Relaxed structures: amorphous Ta70Te30 oxide

A learned potential made each cell by melting and quenching, and DFT then relaxed it at 0 K.

A cell of the glass, with its volume free (O73Ta22Te9), relaxed in r2SCAN+rVV10:
104
Lattice="11.4474 0 0 0 11.4474 0 0 0 11.4474" pbc="T T T"
Ta 3.511 7.518 0.074
O 3.093 3.381 0.154
O 2.261 5.948 0.257
O 5.155 8.577 0.283
Te 0.639 5 0.397
O 11.009 6.496 0.383
O 8.677 7.8 0.354
O 5.356 11.315 0.381
Te 8.432 2.597 1.027
O 0.067 9.232 1.259
O 7.246 9.832 1.519
Te 5.358 9.905 1.672
O 8.156 4.257 1.826
O 6.877 6.368 1.754
Te 3.381 3.899 1.986
O 3.608 7.455 2.028
Ta 7.838 7.996 2.041
O 4.927 4.911 2.131
O 3.985 2.146 2.332
O 9.513 2.182 2.643
O 6.038 8.356 3.016
O 9.448 8.686 2.987
Ta 11.428 9.58 3.115
Ta 6.814 4.996 3.183
O 10.788 11.278 3.158
O 6.21 3.125 3.47
O 1.822 10.147 3.487
O 8.3 6.695 3.637
O 0.046 7.316 3.652
Ta 4.434 7.37 3.705
O 4.891 0.106 3.948
O 1.086 4.395 3.912
Ta 10.159 1.477 4.225
O 0.568 1.897 4.237
Ta 4.803 2.034 4.156
O 5.667 6.085 4.354
O 2.825 6.518 4.435
O 3.623 3.549 4.623
O 4.071 8.984 4.59
Ta 9.594 7.546 4.721
Ta 3.159 10.702 4.736
Ta 1.036 6.125 4.801
O 2.93 1.24 4.937
O 7.797 4.576 4.906
O 8.942 0.227 5.002
O 10.87 9.247 4.966
Ta 1.815 3.016 5.113
O 10.394 5.746 5.305
O 9.75 2.901 5.494
O 8.52 8.962 5.576
O 5.815 1.828 5.842
Ta 9.079 4.537 6.236
O 2.164 10.222 6.241
Ta 9.771 10.366 6.244
O 1.553 4.737 6.285
O 0.904 7.35 6.288
Te 6.282 0.122 6.45
O 11.134 0.362 6.409
O 8.562 6.681 6.497
O 4.486 10.885 6.548
O 1.361 2.484 6.939
O 3.838 8.18 7.385
O 10.656 9.079 7.437
Te 7.383 7.837 7.512
O 10.652 4.187 7.727
O 6.048 6.523 7.72
O 8.691 10.807 7.703
Te 3.924 6.4 7.949
Ta 3.202 10.01 7.942
Ta 0.583 0.923 8.035
O 8.262 4.192 7.989
Ta 0.469 7.846 8.055
O 6.333 0.701 8.19
Ta 1.139 4.238 8.17
O 1.835 6.171 8.433
O 2.251 0.23 8.477
O 5.442 3.954 8.603
O 10.677 6.626 8.69
O 1.791 9.053 8.764
O 9.291 1.68 8.874
O 2.804 3.675 8.871
O 0.258 2.456 9.134
O 8.228 7.51 9.143
O 10.989 11.203 9.103
O 4.566 10.195 9.226
Ta 9.736 3.423 9.412
Ta 8.877 11.32 9.622
Te 6.817 4.776 9.671
O 7.341 10.063 9.662
O 4.171 6.743 9.793
O 4.678 1.468 9.968
Ta 4.256 3.218 10.039
O 0.329 4.621 10.035
Ta 5.937 11.341 10.024
O 11.061 8.561 10.088
O 7.807 3.271 10.269
O 9.239 5.221 10.287
Ta 9.694 7.017 10.379
O 7.593 0.841 10.612
Te 0.208 10.097 11.009
O 5.541 4.208 11.079
O 9.822 10.702 11.211
O 2.35 8.806 11.285
O 10.007 2.903 11.433

A cell of the glass, with its volume free (O73Ta22Te9), relaxed in r2SCAN+rVV10:
104
Lattice="11.4275 0 0 0 11.4275 0 0 0 11.4275" pbc="T T T"
O 0.357 0.414 0.116
O 0.257 6.953 0.24
Ta 8.604 9.086 0.39
O 9.47 1.523 0.744
Te 1.017 8.647 0.656
O 10.703 9.457 0.853
O 9.204 5.299 1.163
O 5.182 10.847 1.162
Ta 3.01 3.317 1.313
O 6.546 3.992 1.298
O 1.704 4.71 1.267
Ta 11.279 5.207 1.39
O 5.536 6.755 1.363
Ta 5.697 8.73 1.363
Ta 10.552 0.02 1.569
Te 6.049 0.985 1.638
O 4.46 1.924 1.724
O 7.67 8.214 1.83
O 8.84 10.484 1.949
O 10.873 3.453 2.1
O 4.133 4.579 2.44
O 1.976 2.269 2.465
Te 9.186 2.76 2.505
Te 5.866 5.269 2.528
O 1.163 8.463 2.486
O 0.7 11.278 2.581
O 4.352 8.746 2.756
O 11.197 6.191 2.895
O 6.53 9.877 3.006
O 10.011 1.184 3.113
O 9.861 8.36 3.244
Ta 8.388 9.373 3.663
Ta 1.927 0.854 3.786
Ta 4.868 10.096 4.027
O 3.074 10.817 3.984
O 5.522 0.519 4.08
Ta 0.119 7.785 4.081
O 6.547 3.083 4.237
O 9.341 3.449 4.366
O 1.721 6.893 4.504
O 3.35 1.97 4.725
O 9.182 10.679 4.763
O 7.595 8.2 4.889
O 0.732 0.538 5.11
O 0.028 9.381 5.144
Ta 5.132 2.108 5.174
O 5.524 6.355 5.242
O 0.862 3.283 5.388
O 10.659 6.695 5.472
Te 3.256 7.399 5.52
O 5.346 9.273 5.578
Te 8.069 3.606 5.738
O 8.186 5.497 5.77
Ta 10.706 11.016 6.021
O 5.124 3.664 6.328
O 3.093 5.675 6.276
Ta 6.468 7.579 6.352
O 5.573 1.03 6.73
O 10.505 1.431 6.684
O 2.052 8.274 6.745
Ta 0.09 3.084 6.922
O 9.71 3.996 6.887
Ta 9.853 6.032 6.96
Ta 4.783 5.33 7.182
O 4.547 7.479 7.22
O 8.552 7.552 7.156
O 9.325 10.291 7.293
O 0.528 10.579 7.482
O 0.194 5.142 7.673
O 6.464 6.076 7.675
O 6.771 9.144 7.783
O 11.022 7.612 8.065
O 1.482 2.724 8.231
Ta 1.129 8.837 8.244
Te 8.545 9.033 8.384
Ta 5.643 1.121 8.597
O 4.043 4.638 8.729
O 7.576 0.863 8.882
O 3.886 1.777 8.939
O 6.139 2.972 8.991
O 9.566 5.818 8.986
O 2.804 9.694 9.066
O 10.386 1.265 9.413
Ta 0.313 6.005 9.446
Ta 2.829 3.305 9.491
Te 4.548 9.101 9.51
O 5.177 10.892 9.454
O 1.578 7.473 9.561
Te 0.612 0.28 9.688
O 1.732 4.888 9.782
O 0.15 9.871 9.807
Ta 8.71 1.313 10.33
O 8.389 3.334 10.511
O 6.918 5.431 10.454
Ta 6.25 3.682 10.744
O 10.82 4.857 10.804
Ta 8.833 5.451 10.753
O 8.867 10.862 10.836
O 9.014 7.44 10.957
O 2.231 2.531 11.129
O 4.36 3.765 11.106
O 6.837 9.201 11.148
O 6.559 1.631 11.242
O 4.26 8.794 11.375

A cell of the glass, with its volume free (O73Ta22Te9), relaxed in r2SCAN+rVV10:
104
Lattice="11.6519 0 0 0 11.6519 0 0 0 11.6519" pbc="T T T"
O 9.968 1.589 0.024
O 5.567 0.968 0.385
O 1.657 8.011 0.389
O 9.252 6.797 0.531
O 7.211 2.973 0.55
Ta 3.428 7.52 0.561
O 7.819 8.74 0.623
O 4.262 3.342 0.706
O 1.31 3.943 0.693
O 5.855 7.224 0.821
Te 1.877 0.306 1.193
Ta 9.706 8.677 1.169
O 9.799 10.573 1.158
Ta 5.693 2.569 1.634
O 3.406 5.837 1.594
Ta 9.925 0.735 1.746
O 11.177 2.468 1.898
Ta 2.821 4.108 1.868
O 8.024 0.604 2.11
O 3.503 8.676 2.102
O 5.88 10.028 2.089
O 0.285 11.609 2.155
O 2.048 1.829 2.339
Ta 6.559 8.196 2.302
O 6.487 4.103 2.741
O 10.344 8.314 2.866
O 5.647 1.09 3.004
O 7.816 6.787 3.025
O 4.141 2.989 3.081
O 3.27 11.289 3.158
Te 8.091 4.895 3.282
O 7.984 9.427 3.256
Ta 6.885 11.207 3.348
O 10.087 1.176 3.601
O 2.094 4.582 3.578
Ta 0.243 1.91 3.72
O 5.409 7.978 3.744
Ta 4.122 9.479 3.716
Ta 3.736 1.331 4.064
O 11.551 3.473 4.592
Ta 9.297 8.425 4.586
O 5.483 10.624 4.571
O 2.154 2.247 4.691
O 7.924 0.015 4.894
O 7.592 4.961 5.04
O 2.969 9.049 5.035
O 0.316 0.557 5.083
O 10.144 6.879 5.193
Te 1.317 10.584 5.246
Ta 1.709 4.077 5.422
O 4.91 1.499 5.492
O 10.189 9.687 5.541
O 2.849 0.03 5.695
O 7.78 8.299 5.762
O 1.021 5.776 6.092
O 8.486 2.589 6.314
O 3.364 4.051 6.29
Ta 8.253 0.805 6.556
O 9.77 4.83 6.72
Ta 11.021 6.205 6.867
Te 4.683 0.157 6.965
O 0.878 3.115 6.994
O 6.105 3.693 6.98
Ta 7.913 4.45 6.97
O 0.774 10.354 7.019
O 9.727 0.006 7.404
O 6.651 0.584 7.446
O 7.408 6.231 7.487
O 10.925 7.997 7.458
Ta 7.354 8.153 7.621
O 5.844 9.247 7.583
Ta 10.586 9.895 7.652
O 4.01 1.661 7.883
Ta 4.478 3.647 7.879
O 8.752 9.263 8.132
O 4.417 5.483 8.355
Te 1.48 2.214 8.519
O 3.738 7.968 8.457
O 11.261 5.61 8.719
O 3.702 10.741 8.72
O 8.2 3.864 8.814
Te 2.803 6.415 8.872
O 2.694 3.551 8.991
Ta 4.779 9.387 9.276
O 1.188 7.93 9.424
O 11.235 10.16 9.382
O 5.451 3.305 9.616
O 6.682 7.925 9.64
O 0.155 2.905 9.678
O 9.03 6.731 9.734
O 7.492 1.457 10.025
O 6.074 10.694 10.021
Ta 7.125 3.4 10.287
Te 10.679 6.123 10.476
Te 0.924 9.297 10.61
O 3.313 6.274 10.661
O 7.021 5.26 10.956
O 4.112 8.861 11.004
Ta 7.522 7.027 11.076
Te 7.031 0.076 11.214
O 10.244 4.367 11.182
O 1.091 1.283 11.446
O 10.951 8.632 11.401
Ta 11.455 2.891 11.586
